Relaxed crystal structures

YSnI (P4/nmm), relaxed in r2SCAN:
{"group": "P4/nmm", "origin": 2, "cell": {"a": 4.226, "c": 10.525}, "sites": [["Y", "2c", 0.25, 0.25, 0.2227], ["Sn", "2a", 0.75, 0.25, 0], ["I", "2c", 0.25, 0.25, 0.6445]]}

YSnSe3 (Imm2), relaxed in r2SCAN:
{"group": "Imm2", "cell": {"a": 4.02, "b": 5.672, "c": 12.673}, "sites": [["Y", "2a", 0, 0, 0.331], ["Sn", "2a", 0, 0, 0.6543], ["Se", "2b", 0, 0.5, -0.0116], ["Se", "2b", 0, 0.5, 0.3101], ["Se", "2b", 0, 0.5, 0.6689]]}

Y2Se3 (Immm), no spin, relaxed in r2SCAN:
{"group": "Immm", "cell": {"a": 4.082, "b": 5.664, "c": 12.715}, "sites": [["Y", "4i", 0, 0, 0.1591], ["Se", "2b", 0, 0.5, 0.5], ["Se", "4j", 0.5, 0, 0.3149]]}

Y5Sn2Se5 (I4/mmm), relaxed in r2SCAN:
{"group": "I4/mmm", "cell": {"a": 4.056, "c": 36.685}, "sites": [["Y", "2a", 0, 0, 0], ["Se", "2b", 0, 0, 0.5], ["Se", "4e", 0, 0, 0.0805], ["Y", "4e", 0, 0, 0.4216], ["Y", "4e", 0, 0, 0.1799], ["Se", "4e", 0, 0, 0.3447], ["Sn", "4d", 0, 0.5, 0.25]]}

Y5Sn2Te5 (I4/mmm), relaxed in r2SCAN:
{"group": "I4/mmm", "cell": {"a": 4.28, "c": 39.074}, "sites": [["Y", "2a", 0, 0, 0], ["Te", "2b", 0, 0, 0.5], ["Te", "4e", 0, 0, 0.081], ["Y", "4e", 0, 0, 0.4208], ["Y", "4e", 0, 0, 0.1862], ["Te", "4e", 0, 0, 0.3427], ["Sn", "4d", 0, 0.5, 0.25]]}

Y5Sn2Te5 (I4/mmm), relaxed in PBEsol:
{"group": "I4/mmm", "cell": {"a": 4.22, "c": 38.133}, "sites": [["Y", "2a", 0, 0, 0], ["Te", "2b", 0, 0, 0.5], ["Te", "4e", 0, 0, 0.0835], ["Y", "4e", 0, 0, 0.4217], ["Y", "4e", 0, 0, 0.1846], ["Te", "4e", 0, 0, 0.3421], ["Sn", "4d", 0, 0.5, 0.25]]}

Y9Sn4Se10 (Cmmm), relaxed in r2SCAN:
{"group": "Cmmm", "cell": {"a": 5.733, "b": 36.368, "c": 5.735}, "sites": [["Y", "2a", 0, 0, 0], ["Y", "4i", 0, 0.4221, 0], ["Y", "4j", 0, 0.0779, 0.5], ["Y", "4i", 0, 0.1791, 0], ["Y", "4j", 0, 0.3229, 0.5], ["Sn", "8m", 0.25, 0.25, 0.2505], ["Se", "2b", 0.5, 0, 0], ["Se", "2d", 0, 0, 0.5], ["Se", "4i", 0, 0.08, 0], ["Se", "4j", 0, 0.4142, 0.5], ["Se", "4i", 0, 0.3447, 0], ["Se", "4j", 0, 0.1553, 0.5]]}

Y4Sn2Se5 (Immm), relaxed in r2SCAN:
{"group": "Immm", "cell": {"a": 4.041, "b": 12.365, "c": 35.834}, "sites": [["Y", "4g", 0, 0.3387, 0], ["Y", "8l", 0, 0.3331, 0.4215], ["Y", "4i", 0, 0, 0.1743], ["Y", "8l", 0, 0.3424, 0.1668], ["Sn", "8l", 0, 0.167, 0.2595], ["Sn", "4j", 0.5, 0, 0.2466], ["Se", "4h", 0, 0.3245, 0.5], ["Se", "2c", 0.5, 0.5, 0], ["Se", "4i", 0, 0, 0.0863], ["Se", "8l", 0, 0.3222, 0.0805], ["Se", "8l", 0, 0.3339, 0.3434], ["Se", "4i", 0, 0, 0.3518]]}

Y9Sn4S10 (Cmmm), relaxed in r2SCAN:
{"group": "Cmmm", "cell": {"a": 5.571, "b": 34.932, "c": 5.574}, "sites": [["Y", "2a", 0, 0, 0], ["Y", "4i", 0, 0.4227, 0], ["Y", "4j", 0, 0.0774, 0.5], ["Y", "4i", 0, 0.1745, 0], ["Y", "4j", 0, 0.3275, 0.5], ["Sn", "8m", 0.25, 0.25, 0.2504], ["S", "2b", 0.5, 0, 0], ["S", "2d", 0, 0, 0.5], ["S", "4i", 0, 0.08, 0], ["S", "4j", 0, 0.4147, 0.5], ["S", "4i", 0, 0.3459, 0], ["S", "4j", 0, 0.1541, 0.5]]}

Y9Sn4Se10 (C2/m), relaxed in r2SCAN:
{"group": "C2/m", "cell": {"a": 36.561, "b": 4.065, "c": 8.151, "beta": 96.44}, "sites": [["Y", "2a", 0, 0, 0], ["Y", "4i", 0.5789, 0, 0.297], ["Y", "4i", 0.5788, 0, 0.7816], ["Y", "4i", 0.1801, 0, 0.0906], ["Y", "4i", 0.1773, 0, 0.5888], ["Sn", "4i", 0.2513, 0, 0.3762], ["Sn", "4i", 0.2495, 0, 0.8741], ["Se", "4i", 0.5001, 0, 0.2445], ["Se", "4i", 0.0797, 0, 0.0398], ["Se", "4i", 0.0843, 0, 0.542], ["Se", "4i", 0.6557, 0, 0.323], ["Se", "4i", 0.6555, 0, 0.8332]]}

Y9Sn4Se10 (Cm), relaxed in r2SCAN:
{"group": "Cm", "cell": {"a": 37.239, "b": 4.057, "c": 8.116, "beta": 96.26}, "sites": [["Y", "2a", 0, 0, 0.992], ["Y", "2a", 0, 0, 0.5033], ["Y", "2a", 0.5776, 0, 0.2865], ["Y", "2a", 0.1712, 0, 0.0708], ["Y", "2a", 0.1712, 0, 0.5958], ["Y", "2a", 0.4117, 0, 0.2036], ["Y", "2a", 0.4118, 0, 0.7035], ["Y", "2a", 0.8114, 0, 0.9032], ["Y", "2a", 0.8112, 0, 0.4034], ["Sn", "2a", 0.2433, 0, 0.3693], ["Sn", "2a", 0.2431, 0, 0.8692], ["Sn", "2a", 0.7423, 0, 0.1191], ["Sn", "2a", 0.7423, 0, 0.6185], ["Se", "2a", 0.4929, 0, 0.2441], ["Se", "2a", 0.4915, 0, 0.7434], ["Se", "2a", 0.0724, 0, 0.0401], ["Se", "2a", 0.0724, 0, 0.5276], ["Se", "2a", 0.6513, 0, 0.3233], ["Se", "2a", 0.6479, 0, 0.8217], ["Se", "2a", 0.9176, 0, 0.9572], ["Se", "2a", 0.9175, 0, 0.4557], ["Se", "2a", 0.3375, 0, 0.1661], ["Se", "2a", 0.3373, 0, 0.6666]]}
